Relaxed point defects in SrGa2S4 (Fddd)

Each is one defect in a periodic cell, named by the atoms that it adds and removes. Nearby atoms may have rearranged, and its site needn't be the most stable one. Unless it was free, the lattice is the bulk crystal's, which may come from another functional.

Ga in place of one S atom (Ga17S31Sr8, charge +3), loosely relaxed in r2SCAN:
56
Lattice="0 -10.3005 -6.1268 0 10.3005 -6.1268 10.5184 0 -6.1268" pbc="T T T"
S 10.472 -1.851 -15.396
S 7.023 0.079 -15.335
Ga 5.285 1.176 -14.303
Ga 10.495 -6.278 -14.147
Ga 10.511 4.909 -13.902
Sr 7.809 -2.511 -13.717
S 7.019 5.213 -12.29
S 6.933 -5.093 -12.235
S 10.466 -3.156 -12.196
S 5.203 -1.922 -12.208
S 8.831 0.073 -12.219
S 1.552 -0.027 -12.089
S 5.257 1.654 -12.102
S 10.478 -6.789 -11.954
Ga 10.276 9.005 -11.455
Ga 5.187 -4.011 -11.212
Sr 2.768 2.785 -10.86
Sr 7.714 -7.676 -10.8
Ga 5.209 -0.208 -10.811
Ga 10.475 -4.846 -10.728
Sr 7.886 2.651 -10.727
Ga 5.352 5.494 -10.734
S 5.299 3.631 -9.383
S 5.323 7.175 -9.261
S 8.777 -5.146 -9.189
S 3.436 0.033 -9.209
S 6.807 0.062 -9.221
Ga 1.069 0.3 -9.223
S 1.696 5.218 -9.225
S 5.243 -7.039 -9.131
S 10.508 2.013 -9.115
S 8.818 5.2 -9.096
S 1.76 -5.181 -9.015
S 5.162 -3.515 -9.025
Sr 7.743 -2.567 -7.839
Ga 10.444 0.33 -7.687
Sr 2.734 7.755 -7.741
Ga 5.285 -5.361 -7.648
Ga 5.21 0.3 -7.608
Sr 2.664 -2.646 -7.49
Ga 5.218 4.123 -7.196
Ga 0.065 1.159 -7.062
S 5.227 -1.548 -6.296
S 8.656 -0.083 -6.267
S 5.174 2.026 -6.216
S 0.037 3.276 -6.249
S 3.479 5.195 -6.154
S 3.606 -5.07 -6.088
S 0.053 6.789 -6.143
S 1.772 -0.002 -6.047
Ga 0.001 -1.105 -5.044
Sr 2.67 2.628 -4.555
Ga 5.279 -1.041 -4.097
Ga 0.083 6.125 -3.97
S 3.556 0.058 -3.036
S 0.014 -1.577 -2.842

Ga in place of one S atom (Ga17S31Sr8, charge +5), loosely relaxed in r2SCAN:
56
Lattice="0 -10.3005 -6.1268 0 10.3005 -6.1268 10.5184 0 -6.1268" pbc="T T T"
S 7.074 0.064 -15.295
Ga 5.325 1.189 -14.31
Ga 10.412 -6.239 -14.177
Ga 10.48 4.97 -13.939
Sr 7.763 -2.537 -13.73
Ga 10.433 1.242 -12.646
S 10.372 -3.215 -12.278
S 1.805 0.007 -12.338
S 6.854 -4.986 -12.17
S 6.951 5.247 -12.204
S 8.663 0.045 -12.085
S 5.356 1.749 -12.113
S 10.388 -6.822 -12.004
S 4.668 -1.861 -11.756
Ga 10.506 9.184 -11.695
Ga 10.402 -1.236 -11.208
Ga 5.076 -4.154 -11.031
Sr 2.657 2.729 -10.853
Ga 10.377 -4.898 -10.772
Sr 7.71 -7.637 -10.737
Ga 5.43 0.055 -10.691
Sr 7.856 2.891 -10.68
Ga 2.732 -1.136 -10.635
Ga 5.286 5.502 -10.637
S 0.72 -1.821 -9.59
S 5.253 3.634 -9.32
S 1.631 5.224 -9.296
S 8.714 -5.162 -9.19
S 10.376 2.047 -9.201
S 5.291 7.202 -9.177
S 5.24 -7.007 -9.084
S 3.633 0.35 -9.143
S 8.862 5.4 -9.136
S 1.752 -5.245 -8.981
S 10.322 -1.608 -9.006
S 7.03 0.116 -9.049
S 5.073 -3.523 -8.896
Ga 9.429 0.314 -8.245
Sr 2.636 7.774 -7.938
Sr 7.701 -2.7 -7.688
Ga 5.217 -5.383 -7.542
Ga 5.342 0.309 -7.459
Sr 2.603 -2.686 -7.283
Ga 5.179 4.157 -7.151
S 5.216 -1.562 -6.248
S 8.637 -0.081 -6.152
S 0.017 3.413 -6.173
S 0.028 6.832 -6.23
S 5.204 2.063 -6.131
S 3.411 5.212 -6.132
S 3.55 -5.1 -5.986
S 1.651 0.006 -5.998
Sr 2.686 2.626 -4.487
Ga 5.321 -1.033 -4.058
Ga 0.207 6.183 -4.036
S 3.601 0.077 -3.052

Ga in place of one S atom (Ga17S31Sr8, charge -1), relaxed in r2SCAN:
56
Lattice="0 -10.3005 -6.1268 0 10.3005 -6.1268 10.5184 0 -6.1268" pbc="T T T"
Ga 10.308 0.001 -16.824
S 10.44 -1.921 -15.441
S 7.008 0.034 -15.385
Ga 10.514 -6.252 -14.255
Ga 5.309 1.143 -14.307
Sr 7.937 -2.526 -13.781
Ga 10.384 1.081 -13.196
S 6.96 -5.139 -12.26
S 1.665 -0.004 -12.266
S 6.991 5.158 -12.282
S 5.263 -1.936 -12.202
S 10.457 -3.242 -12.139
S 5.387 1.597 -12.111
S 8.709 -0.082 -12.018
Ga 5.246 -4.018 -11.224
Ga 10.499 -1.165 -11.139
Sr 2.803 2.676 -11.002
Sr 7.813 -7.775 -10.872
Ga 5.308 5.486 -10.751
Ga 5.258 -0.247 -10.72
Sr 7.958 2.586 -10.67
Ga 10.499 6.29 -10.216
S 5.299 3.619 -9.402
S 3.499 0.041 -9.252
S 5.308 7.157 -9.258
S 1.714 -5.13 -9.153
S 6.916 0.012 -9.165
Ga 0.604 1.788 -9.213
S 8.787 5.157 -9.16
S 1.767 5.274 -9.18
S 5.239 -7.068 -9.139
S 8.878 -5.38 -9.127
S 5.244 -3.521 -9.033
S 10.516 -1.645 -8.958
Ga 5.272 -5.364 -7.666
Sr 7.898 -2.59 -7.663
Sr 2.487 -2.492 -7.679
Ga 5.187 0.282 -7.697
Ga 10.506 0.239 -7.63
Ga 0.109 4.834 -7.6
Sr 2.625 7.793 -7.619
Ga 5.222 4.083 -7.202
S 5.192 -1.567 -6.329
S 8.675 0.007 -6.285
S 0.006 6.734 -6.299
S 5.171 1.992 -6.231
S 3.581 -5.019 -6.139
S 3.518 5.179 -6.138
S 1.689 -0.052 -5.995
S 0.001 3.261 -6.003
S 0.018 -6.761 -5.927
Sr 2.577 2.567 -4.596
Ga 0.026 -4.928 -4.525
Ga 5.249 -1.078 -4.135
S 3.568 0.034 -3.03
S 0.015 1.954 -2.966

Ga in place of one S atom (Ga17S31Sr8, charge -3), loosely relaxed in r2SCAN:
56
Lattice="0 -10.3005 -6.1268 0 10.3005 -6.1268 10.5184 0 -6.1268" pbc="T T T"
Ga 9.936 -1.819 -15.531
S 6.947 0.032 -15.237
Ga 5.204 1.158 -14.272
Sr 7.779 -2.621 -13.653
S 1.807 0.232 -12.456
S 6.952 -5.156 -12.153
S 10.469 -3.224 -12.174
S 8.773 -0.082 -12.189
S 6.966 5.181 -12.241
S 10.505 -6.743 -12.053
S 5.161 -1.951 -12.138
S 5.267 1.633 -12.06
Ga 5.209 -4.042 -11.153
Ga 10.51 -1.113 -11.191
Ga 0.08 -0.153 -10.882
Sr 8.108 2.601 -10.882
Ga 10.508 -4.887 -10.674
Ga 5.27 -0.217 -10.697
Sr 2.571 2.602 -10.666
Ga 5.273 5.422 -10.696
Sr 7.962 -7.742 -10.627
S 0.031 1.691 -9.339
S 5.309 3.564 -9.346
S 3.566 0.026 -9.164
S 6.985 0.014 -9.207
S 8.83 5.031 -9.155
S 1.734 5.212 -9.207
S 5.22 7.128 -9.235
S 5.257 -7.057 -9.117
S 1.85 -5.328 -9.065
S 8.819 -5.107 -9.136
S 5.241 -3.52 -8.969
Ga 0.025 -6.325 -8.149
Ga 0.022 -0.091 -7.817
Sr 2.489 -2.594 -7.711
Ga 5.304 0.274 -7.665
Ga 5.24 -5.384 -7.619
Ga 0.048 4.892 -7.586
Sr 2.583 7.78 -7.633
Sr 8.018 -2.514 -7.48
Ga 5.274 4.043 -7.15
S 8.778 0.274 -6.351
S 5.301 -1.579 -6.294
S 0.063 3.158 -6.282
S 5.253 1.964 -6.171
S 0.089 6.741 -6.246
S 3.557 -5.124 -6.072
S 1.76 -0.125 -6.094
S 3.532 5.162 -6.147
Sr 2.511 2.568 -4.74
Ga 5.284 -1.08 -4.093
Ga 0.142 6.355 -3.903
S 3.525 0.025 -3.11
S 0.056 1.953 -3.116
S 0.015 -1.598 -2.871
Ga 0.025 0.333 -1.611

Ga in place of one S atom (Ga17S31Sr8, charge +2, atomic moments summing to 0.6 μB), relaxed in r2SCAN:
56
Lattice="0 -10.3005 -6.1268 0 10.3005 -6.1268 10.5184 0 -6.1268" pbc="T T T"
Ga 10.469 -1.198 -17.589
S 10.514 -1.809 -15.421
S 7.046 0.083 -15.337
Ga 5.304 1.167 -14.292
Ga 10.491 -6.285 -14.169
Ga 10.514 4.881 -13.849
Sr 7.827 -2.496 -13.716
S 1.712 -0.106 -12.382
S 6.997 5.199 -12.284
S 6.929 -5.091 -12.23
S 10.467 -3.209 -12.214
S 5.202 -1.912 -12.189
S 8.778 0.018 -12.112
S 5.282 1.638 -12.092
S 10.475 -6.806 -11.976
Ga 5.189 -3.996 -11.206
Ga 10.495 -1.167 -11.166
Sr 2.748 2.705 -10.916
Sr 7.735 -7.688 -10.806
Ga 10.476 -4.881 -10.713
Ga 5.186 -0.211 -10.75
Sr 7.878 2.642 -10.704
Ga 5.324 5.488 -10.739
S 5.273 3.632 -9.38
Ga 0.849 0.589 -9.276
S 5.346 7.178 -9.271
S 8.784 -5.171 -9.165
S 3.412 0.08 -9.184
S 6.829 0.063 -9.194
S 10.51 2.007 -9.155
S 1.69 5.152 -9.209
S 5.241 -7.043 -9.119
S 8.8 5.201 -9.085
S 1.736 -5.158 -9.029
S 5.169 -3.507 -9.016
S 10.493 -1.654 -8.985
Sr 7.766 -2.557 -7.775
Ga 10.503 0.284 -7.766
Sr 2.74 7.728 -7.786
Ga 5.263 -5.353 -7.644
Ga 5.184 0.318 -7.638
Sr 2.629 -2.567 -7.533
Ga 5.212 4.118 -7.188
Ga 0.021 1.12 -6.975
S 5.233 -1.533 -6.307
S 8.769 -0.055 -6.255
S 5.182 2.026 -6.206
S 0.01 3.287 -6.159
S 0.019 6.799 -6.151
S 3.577 -5.055 -6.093
S 3.48 5.2 -6.144
S 1.753 -0.032 -5.93
Sr 2.654 2.625 -4.558
Ga 5.305 -1.036 -4.115
Ga 0.045 6.171 -3.969
S 3.593 0.057 -3.054

Ga in place of one S atom (Ga17S31Sr8, charge +4, atomic moments summing to 0.6 μB), loosely relaxed in r2SCAN:
56
Lattice="0 -10.3005 -6.1268 0 10.3005 -6.1268 10.5184 0 -6.1268" pbc="T T T"
Ga 10.474 -1.128 -17.576
S 7.003 0.111 -15.319
Ga 5.272 1.221 -14.308
Ga 10.416 -6.268 -14.151
Ga 10.483 5.02 -13.895
Sr 7.812 -2.501 -13.817
Ga 10.455 1.216 -12.676
S 10.392 -3.238 -12.262
S 10.495 6.813 -12.287
S 6.917 -5.021 -12.223
S 1.859 -0.195 -12.152
S 6.922 5.249 -12.231
S 8.686 0.036 -12.076
S 5.355 1.78 -12.112
S 10.426 -6.844 -11.968
S 5.079 -1.815 -11.974
Ga 10.424 -1.255 -11.203
Ga 5.199 -4.056 -11.112
Sr 2.69 2.69 -10.853
Sr 7.689 -7.617 -10.753
Ga 10.409 -4.903 -10.748
Ga 3.004 -1.535 -10.662
Ga 5.519 0.046 -10.718
Sr 7.864 2.864 -10.687
Ga 5.242 5.515 -10.681
Ga 10.505 6.253 -10.052
S 0.004 -1.835 -9.322
S 5.224 3.65 -9.346
S 1.65 5.225 -9.261
S 8.728 -5.133 -9.179
S 3.686 0.236 -9.197
S 10.455 2.034 -9.19
S 5.272 7.22 -9.225
S 5.203 -6.976 -9.097
S 8.738 5.226 -9.056
S 1.664 -5.182 -9.022
S 5.125 -3.469 -8.957
S 10.365 -1.635 -8.999
S 7.078 0.168 -9.041
Ga 9.553 0.299 -8.207
Sr 2.644 7.775 -7.892
Ga 5.187 -5.329 -7.582
Sr 7.723 -2.653 -7.644
Sr 2.539 -2.627 -7.482
Ga 5.327 0.329 -7.509
Ga 5.19 4.177 -7.172
S 5.181 -1.535 -6.27
S 8.7 -0.033 -6.155
S 5.168 2.083 -6.163
S 0.024 3.388 -6.192
S 3.472 5.293 -6.127
S 3.508 -5.058 -6.04
S 1.672 -0.001 -5.982
Sr 2.676 2.7 -4.502
Ga 5.254 -0.999 -4.077
S 3.54 0.107 -3.036

Ga in place of one S atom (Ga17S31Sr8, charge -2, atomic moments summing to 0.4 μB), relaxed in r2SCAN:
56
Lattice="0 -10.3005 -6.1268 0 10.3005 -6.1268 10.5184 0 -6.1268" pbc="T T T"
Ga 10.5 -0.11 -17.027
S 10.498 1.711 -15.464
Ga 10.47 -1.779 -15.404
S 6.981 0.002 -15.298
Ga 5.239 1.119 -14.275
Ga 10.497 0.066 -13.839
Sr 7.867 -2.621 -13.715
S 1.763 0.225 -12.424
S 6.973 5.171 -12.256
S 6.962 -5.15 -12.192
S 10.499 -3.223 -12.158
S 5.223 -1.959 -12.166
S 8.769 -0.089 -12.184
S 10.497 -6.733 -12.053
S 5.279 1.607 -12.074
Ga 5.227 -4.042 -11.176
Sr 8.065 2.596 -10.875
Sr 7.917 -7.707 -10.658
Ga 10.509 -4.889 -10.656
Ga 5.271 -0.241 -10.707
Sr 2.569 2.593 -10.656
Ga 5.28 5.398 -10.71
S 5.301 3.546 -9.356
S 3.558 -0.002 -9.185
S 6.981 0.015 -9.208
S 1.719 5.211 -9.176
S 5.258 7.108 -9.247
S 5.234 -7.099 -9.124
S 1.765 -5.241 -9.116
S 8.81 -5.105 -9.135
S 8.768 5.059 -9.147
S 5.25 -3.557 -8.981
Ga 0.001 -6.295 -8.138
Ga 5.284 0.275 -7.681
Ga 5.254 -5.422 -7.628
Sr 2.602 -2.614 -7.594
Sr 7.972 -2.53 -7.585
Ga 0.021 4.886 -7.572
Sr 2.594 7.78 -7.607
Ga 5.266 4.039 -7.161
S 5.299 -1.583 -6.304
S 8.747 0.242 -6.33
S 0.031 3.155 -6.262
S 5.23 1.958 -6.184
S 0.033 6.759 -6.232
S 3.561 -5.156 -6.085
S 1.73 -0.081 -6.097
S 3.533 5.166 -6.148
Ga 0.001 -1.126 -5.047
Sr 2.498 2.593 -4.729
Ga 5.273 -1.105 -4.104
Ga 0.012 6.314 -3.949
S 3.543 0.009 -3.097
S 0.023 1.979 -3.094
S 0.02 -1.591 -2.858
Ga 0.008 0.341 -1.603

Ga in place of one Sr atom (Ga17S32Sr7, charge +1), relaxed in r2SCAN:
56
Lattice="0 -10.3005 -6.1268 0 10.3005 -6.1268 10.5184 0 -6.1268" pbc="T T T"
S 10.508 -1.947 -15.353
S 6.848 0.101 -15.32
Ga 4.985 1.045 -14.351
Ga 10.398 -6.373 -14.259
Sr 7.892 -2.487 -13.786
S 6.872 4.967 -12.426
S 8.935 0.099 -12.265
S 7.016 -5.164 -12.243
S 5.274 -1.952 -12.23
S 1.717 -0.007 -12.237
S 5.208 1.6 -12.17
S 10.489 -6.76 -12.054
S 10.42 -3.228 -12.139
Ga 5.362 -3.987 -11.217
Ga 5.234 -0.24 -10.753
Ga 5.281 5.383 -10.796
Sr 7.869 -7.788 -10.727
Ga 10.504 -4.916 -10.657
Ga 0.031 -0.236 -10.703
Sr 7.917 2.512 -10.731
Sr 2.635 2.565 -10.727
Ga 10.414 6.317 -10.236
S 5.297 3.536 -9.401
S 4.62 -7.119 -9.292
S 6.97 -0.032 -9.252
S 0.057 1.604 -9.287
S 5.372 7.067 -9.309
S 1.651 -5.141 -9.174
S 3.552 -0.007 -9.215
S 8.763 5.14 -9.21
S 1.791 5.197 -9.232
S 10.51 1.92 -9.123
S 8.907 -5.326 -9.033
S 5.211 -3.58 -9.035
S 10.488 -1.609 -8.982
Ga 5.038 -5.456 -7.717
Sr 7.89 -2.646 -7.666
Ga 5.283 0.249 -7.706
Sr 2.649 7.773 -7.709
Sr 2.617 -2.522 -7.613
Ga 10.505 0.252 -7.619
Ga 0.218 4.855 -7.611
Ga 5.381 3.924 -7.195
Ga 0.275 1.05 -7.108
S 5.298 -1.615 -6.345
S 0.049 6.727 -6.29
S 5.278 1.917 -6.2
S 3.606 5.155 -6.152
S 3.472 -5.104 -6.092
S 1.847 -0.134 -6.052
S 8.814 -0.03 -6.077
S 0.636 3.193 -6.037
Ga 0.049 -1.129 -5.053
Ga 2.625 3.781 -4.601
Ga 5.219 -1.138 -4.144
S 3.417 -0.149 -3.148

Ga in place of one Sr atom (Ga17S32Sr7, charge -1), relaxed in r2SCAN:
56
Lattice="0 -10.3005 -6.1268 0 10.3005 -6.1268 10.5184 0 -6.1268" pbc="T T T"
S 10.511 1.58 -15.487
S 6.996 -0.013 -15.327
Ga 10.496 -6.278 -14.3
Ga 5.274 1.096 -14.254
Sr 7.927 -2.589 -13.788
Ga 10.507 1.106 -13.276
S 7.006 5.157 -12.289
S 6.994 -5.166 -12.247
S 5.306 -1.96 -12.187
S 1.74 -0.02 -12.237
S 8.813 -0.041 -12.236
S 10.51 -6.761 -12.09
S 5.281 1.588 -12.076
Ga 5.275 -4.046 -11.219
Sr 7.864 -7.74 -10.725
Ga 0.015 -0.261 -10.741
Ga 5.321 -0.247 -10.71
Ga 8.011 2.524 -10.721
Sr 2.664 2.563 -10.725
Ga 5.333 5.371 -10.743
S 5.285 3.536 -9.377
S 0.014 -1.96 -9.272
S 5.31 7.083 -9.263
S 1.731 -5.166 -9.18
S 8.835 -5.179 -9.176
S 3.576 -0.023 -9.208
S 7.003 -0.045 -9.172
S 1.739 5.15 -9.225
S 8.805 5.17 -9.208
S 5.253 -7.121 -9.118
S 5.252 -3.578 -9.022
Sr 2.621 -2.595 -7.665
Sr 7.904 -2.594 -7.662
Ga 5.29 0.241 -7.69
Ga 0.05 4.872 -7.674
Sr 2.696 7.71 -7.663
Ga 5.287 -5.422 -7.633
Ga 5.274 4.029 -7.199
S 5.257 -1.604 -6.304
S 0.054 6.733 -6.31
S 1.738 -0.02 -6.154
S 5.255 1.943 -6.208
S 0.089 3.19 -6.204
S 3.578 -5.155 -6.109
S 0.008 -3.211 -6.054
S 8.832 -0.005 -6.145
S 3.556 5.142 -6.141
Ga 0.02 -1.119 -5.083
Ga 0.009 -4.916 -4.59
Sr 2.648 2.559 -4.6
Ga 5.279 -1.135 -4.106
Ga 0.009 6.245 -4.109
S 3.559 -0.022 -3.056
S 0.064 1.941 -2.997
S 0.057 -1.604 -2.882
Ga 0.042 0.261 -1.522

Ga in place of one Sr atom (Ga17S32Sr7, charge +2, atomic moments summing to 0.7 μB), relaxed in r2SCAN:
56
Lattice="0 -10.3005 -6.1268 0 10.3005 -6.1268 10.5184 0 -6.1268" pbc="T T T"
S 6.793 0.1 -15.314
Ga 4.93 1.11 -14.426
Ga 10.399 -6.377 -14.243
Sr 7.891 -2.51 -13.79
S 6.868 4.958 -12.433
S 7.017 -5.168 -12.258
S 5.263 -1.947 -12.267
S 8.988 0.104 -12.267
S 1.711 -0.006 -12.23
S 5.147 1.589 -12.23
S 10.429 -3.222 -12.121
S 10.49 -6.762 -12.037
Ga 5.365 -3.98 -11.245
Ga 10.498 -1.17 -11.1
Ga 5.219 -0.242 -10.787
Ga 5.275 5.38 -10.808
Sr 7.867 -7.775 -10.725
Ga 0.046 -0.24 -10.669
Sr 7.91 2.525 -10.726
Sr 2.633 2.574 -10.727
Ga 10.508 -4.922 -10.644
Ga 10.42 6.321 -10.209
S 5.291 3.537 -9.417
S 4.612 -7.094 -9.339
S 6.975 -0.032 -9.31
S 5.354 7.079 -9.327
S 0.002 -1.946 -9.191
S 3.554 -0.008 -9.226
S 0.117 1.588 -9.225
S 8.767 5.135 -9.198
S 1.796 5.2 -9.221
S 1.655 -5.136 -9.15
S 5.222 -3.587 -9.061
S 10.504 1.912 -9.103
S 8.914 -5.34 -9.019
S 10.463 -1.614 -8.917
Ga 5.307 0.271 -7.752
Ga 5.042 -5.449 -7.724
Sr 7.891 -2.673 -7.662
Sr 2.611 7.755 -7.69
Sr 2.656 -2.547 -7.641
Ga 10.474 0.272 -7.575
Ga 0.224 4.854 -7.603
Ga 5.381 3.921 -7.209
Ga 0.333 1.111 -7.028
S 5.318 -1.616 -6.411
S 0.045 6.713 -6.266
S 5.276 1.91 -6.219
S 3.609 5.168 -6.178
S 3.47 -5.103 -6.106
S 8.807 -0.029 -6.017
S 0.654 3.209 -5.991
S 1.866 -0.184 -5.889
Ga 2.633 3.839 -4.602
Ga 5.28 -1.172 -4.227
S 3.395 -0.182 -3.313
